Relaxed surfaces of MgB7 (Imma)

Miller indices refer to the conventional cell with roughly a = 6.0 Å, b = 10.5 Å, c = 8.1 Å. A slab's termination, or an adsorbate's site, needn't be the most stable one. Unless it was free, the lattice is the bulk crystal's, which may come from another functional.

A (110) slab (112 B and 16 Mg atoms), relaxed in r2SCAN with the first 50 atoms held:
128
Lattice="7.2461 0 0 -1.8092 13.4338 0 0 0 24.6186" pbc="T T F"
B 6.409 1.03 10.406
B 1.882 7.747 10.406
Mg 3.713 1.187 10.565
Mg -0.815 7.904 10.565
B 5.566 5.346 10.723
B 1.038 12.063 10.723
B 4.814 3.681 10.985
B 0.099 5.19 10.998
B 2.939 6.429 10.952
B 0.286 10.398 10.985
B 2.818 11.907 10.998
B -1.589 13.146 10.952
B 1.761 2.318 11.128
B 4.479 9.035 11.128
B 6.085 2.508 11.382
B 0.378 3.419 11.431
B 1.558 9.225 11.382
B 3.096 10.136 11.431
Mg 2.584 4.184 11.858
Mg 5.302 10.901 11.858
B 4.79 4.948 12.285
B 6.328 5.86 12.334
B 0.262 11.665 12.285
B 1.8 12.577 12.334
B 3.406 6.05 12.588
B -1.121 12.767 12.588
B 5.068 3.177 12.718
B 0.354 4.686 12.732
B 0.541 9.894 12.718
B 3.072 11.403 12.732
B 2.228 1.938 12.764
B 4.947 8.655 12.764
B -0.398 3.022 12.993
B 2.32 9.739 12.993
Mg 5.982 0.463 13.152
Mg 1.454 7.18 13.152
B 3.286 0.621 13.31
B 6.004 7.337 13.31
B 6.023 4.496 13.539
B 1.495 11.213 13.539
B 1.46 0.548 13.571
B 3.809 2.328 13.585
B 4.179 7.265 13.571
B -0.719 9.045 13.585
B 1.77 4.947 13.715
B 4.488 11.663 13.715
B 0.85 2.167 13.969
B 2.272 3.251 14.018
B 3.568 8.884 13.969
B 4.99 9.968 14.018
Mg 5.882 5.807 7.326
Mg 1.355 12.524 7.326
B 4.132 4.118 7.528
B -0.396 10.835 7.528
B 5.115 2.858 7.579
B 0.587 9.575 7.579
B 7.074 0.194 7.88
B 4.456 1.31 7.89
B 2.828 1.362 7.87
B 2.546 6.911 7.88
B -0.071 8.027 7.89
B 5.546 8.079 7.87
B 0.38 4.574 7.991
B 3.099 11.29 7.991
B 3.532 5.559 8.202
B -0.996 12.276 8.202
B 1.382 0.629 8.419
B 6.663 3.336 8.413
B 4.1 7.346 8.419
B 2.135 10.053 8.413
B 3.65 2.736 8.479
B 1.686 5.54 8.45
B -0.878 9.453 8.479
B 4.404 12.257 8.45
B 5.675 0.497 8.783
B -0.171 1.594 8.823
B 1.148 7.214 8.783
B 2.548 8.311 8.823
Mg 1.555 3.079 8.988
Mg 4.273 9.796 8.988
B 2.865 5.079 9.767
B 4.317 6.165 9.791
B 5.584 11.795 9.767
B -0.211 12.882 9.791
B 3.374 3.402 10.071
B -1.154 10.119 10.071
B 0.987 1.097 10.169
B 6.428 3.889 10.166
B 1.351 6.042 10.179
B 3.705 7.814 10.169
B 1.901 10.606 10.166
B 4.069 12.758 10.179
Mg 3.758 5.05 14.417
Mg -0.77 11.767 14.417
B 2.574 0.057 14.834
B 5.293 6.774 14.834
B 4.063 1.125 14.905
B -0.465 7.842 14.905
B 1.056 0.994 15.315
B 1.587 5.529 15.303
B 3.774 7.711 15.315
B 4.305 12.246 15.303
B 3.472 2.782 15.384
B 5.721 5.118 15.38
B -1.056 9.499 15.384
B 1.193 11.835 15.38
B 1.626 2.706 15.598
B 4.344 9.422 15.598
B 5.338 0.268 15.83
B 0.811 6.985 15.83
B 7.002 0.121 16.147
B 2.66 1.331 16.069
Mg 6.367 2.85 16.101
B 2.474 6.838 16.147
B 5.379 8.047 16.069
Mg 1.84 9.567 16.101
B 0.07 5.255 16.171
B -0.838 6.669 16.246
B 2.788 11.972 16.171
B 1.881 13.385 16.246
B 4.229 4.126 16.256
B -0.298 10.843 16.256
B 1.239 4.172 16.476
B 3.958 10.889 16.476
B 2.739 5.03 16.576
B 5.457 11.747 16.576
Mg 4.403 6.217 17.364
Mg -0.125 12.934 17.364

A (001) slab (84 B and 12 Mg atoms), relaxed in r2SCAN with the first 32 atoms held:
96
Lattice="5.9572 0 0 0 10.4365 0 0 0 25.8716" pbc="T T F"
Mg 1.489 2.609 11.21
Mg 4.468 2.609 11.21
B 2.979 0.861 11.809
B 2.979 4.357 11.809
B 2.051 5.883 11.913
B 3.906 5.883 11.913
B 2.051 9.771 11.913
B 3.906 9.771 11.913
Mg 0 7.827 12.144
B 0 1.473 12.298
B 0 3.746 12.298
B 1.508 0.814 12.873
B 4.449 0.814 12.873
B 1.508 4.404 12.873
B 4.449 4.404 12.873
B 2.979 6.953 13.037
B 2.979 8.702 13.037
B 2.979 1.735 13.434
B 2.979 3.483 13.434
B 1.508 6.032 13.597
B 4.449 6.032 13.597
B 1.508 9.623 13.597
B 4.449 9.623 13.597
B 0 6.691 14.173
B 0 8.964 14.173
Mg 0 2.609 14.326
B 2.051 0.665 14.557
B 3.906 0.665 14.557
B 2.051 4.553 14.557
B 3.906 4.553 14.557
B 2.979 6.079 14.661
B 2.979 9.576 14.661
Mg 1.357 7.827 7.039
Mg 4.6 7.827 7.039
B 0 6.051 7.74
B 0 9.604 7.74
B 0.827 0.64 7.959
B 5.13 0.64 7.959
Mg 2.979 2.609 8.001
B 0.827 4.579 7.959
B 5.13 4.579 7.959
B 2.979 6.964 8.479
B 2.979 8.691 8.479
B 1.501 6.054 8.752
B 4.456 6.054 8.752
B 1.501 9.6 8.752
B 4.456 9.6 8.752
B 0 1.735 9.055
B 0 3.483 9.055
B 0 6.968 9.368
B 0 8.687 9.368
B 1.507 0.806 9.542
B 4.451 0.806 9.542
B 1.507 4.412 9.542
B 4.451 4.412 9.542
B 2.979 1.481 10.127
B 2.979 3.737 10.127
B 0.927 5.907 10.477
B 5.03 5.907 10.477
B 0.927 9.748 10.477
B 5.03 9.748 10.477
B 0 0.83 10.622
B 0 4.388 10.622
Mg 2.979 7.827 10.63
Mg 1.465 7.827 15.313
Mg 4.492 7.827 15.313
Mg 2.979 2.609 15.906
B 0 6.041 15.858
B 0 9.614 15.858
B 0.929 0.691 15.992
B 5.028 0.691 15.992
B 0.929 4.528 15.992
B 5.028 4.528 15.992
B 2.979 6.679 16.334
B 2.979 8.976 16.334
B 1.508 6.013 16.92
B 4.449 6.013 16.92
B 1.508 9.641 16.92
B 4.449 9.641 16.92
B 0 1.771 17.107
B 0 3.448 17.107
B 0 6.957 17.424
B 0 8.698 17.424
B 1.53 0.874 17.733
B 4.428 0.874 17.733
B 1.53 4.345 17.733
B 4.428 4.345 17.733
B 2.979 1.763 18.029
B 2.979 3.455 18.029
Mg 2.979 7.827 18.386
B 0 0.779 18.517
B 0 4.44 18.517
B 0.825 5.836 18.51
B 5.132 5.836 18.51
B 0.825 9.818 18.51
B 5.132 9.818 18.51

A (121) slab (84 B and 12 Mg atoms), relaxed in r2SCAN with the first 38 atoms held:
96
Lattice="7.2461 0 0 -2.0789 9.8378 0 0 0 24.7933" pbc="T T F"
B 3.406 6.89 10.371
B 4.179 8.441 10.568
Mg 2.584 4.919 10.732
B 4.79 5.794 10.692
B 0.378 4.044 10.771
B 0.988 1.397 10.895
B 1.761 2.948 11.092
B 6.409 1.473 11.155
Mg 3.713 1.69 11.207
B 6.085 3.243 11.208
B 0.354 5.806 11.21
B -0.48 9.649 11.408
B 3.807 9.714 11.819
B 1.77 6.544 11.91
B 5.344 8.701 11.936
B 5.068 4.515 11.992
B -1.223 6.068 11.997
B 0.221 0.639 12.312
B -0.398 4.527 12.308
Mg 3.808 6.981 12.498
B 2.228 3.486 12.683
B 0.768 9.435 12.687
B 1.593 7.894 12.999
B 2.548 9.448 13.003
B 2.272 5.262 13.059
B -1.4 7.418 13.086
B 3.809 4.249 13.176
B 0.85 4.314 13.588
B 3.61 0.882 13.787
Mg 5.982 2.435 13.788
B 3.286 2.652 13.84
B 0.016 8.157 13.785
B 0.688 1.177 13.904
B 1.46 2.728 14.101
B 2.071 0.081 14.225
B 2.826 8.169 14.303
Mg 5.032 9.044 14.264
B 3.437 5.522 14.427
Mg 0.042 0.902 6.983
B 3.665 0.765 7.366
B 2.999 9.7 7.405
B 4.076 7.153 7.588
B 4.369 8.699 7.592
B 5.08 1.563 7.837
Mg -0.814 7.138 7.835
B 1.581 7.251 7.89
B 1.511 8.945 7.915
B 4.319 5.624 8.003
B 2.903 4.746 8.341
B 1.374 5.652 8.259
B 6.464 2.366 8.428
Mg 1.308 3.124 8.536
B 3.582 1.875 8.627
B 2.66 0.349 8.683
B 2.874 6.496 8.769
B 4.37 0.304 9.046
B 5.56 5.299 9.198
B 4.993 9.232 9.153
B 6.385 3.762 9.448
B -0.145 1.141 9.518
B 3.34 3.322 9.491
B 0.093 5.312 9.464
B 1.336 0.136 9.674
B 5.709 0.185 10.094
B 4.798 4.032 10.23
B -0.918 6.585 10.286
Mg 1.427 8.168 10.339
B -1.248 8.356 10.319
B 1.622 5.616 14.642
Mg -0.945 5.852 14.632
B 4.241 7.019 14.559
B 1.275 7.365 14.686
B 4.843 0.034 14.813
B 4.021 3.948 15.03
B 1.139 4.057 15.345
B 3.252 0.248 15.526
B 0.203 8.63 15.503
B 2.54 3.092 15.558
B 6.121 0.801 15.745
B 2.019 8.548 15.828
B 2.679 4.898 15.865
B 4.679 7.254 16.205
B 3.27 1.764 16.254
B 5.437 3.876 16.316
Mg 1.065 0.944 16.442
B 4.777 2.296 16.436
B 6.397 2.396 16.415
B -0.014 3.77 16.511
B -1.108 8.311 16.664
B 4.586 9.007 16.838
B -1.09 6.679 17.024
B 3.195 7.904 16.991
B -0.777 5.113 17.061
B 3.382 6.129 17.067
Mg 1.181 6.593 17.084
B 4.883 5.554 17.23
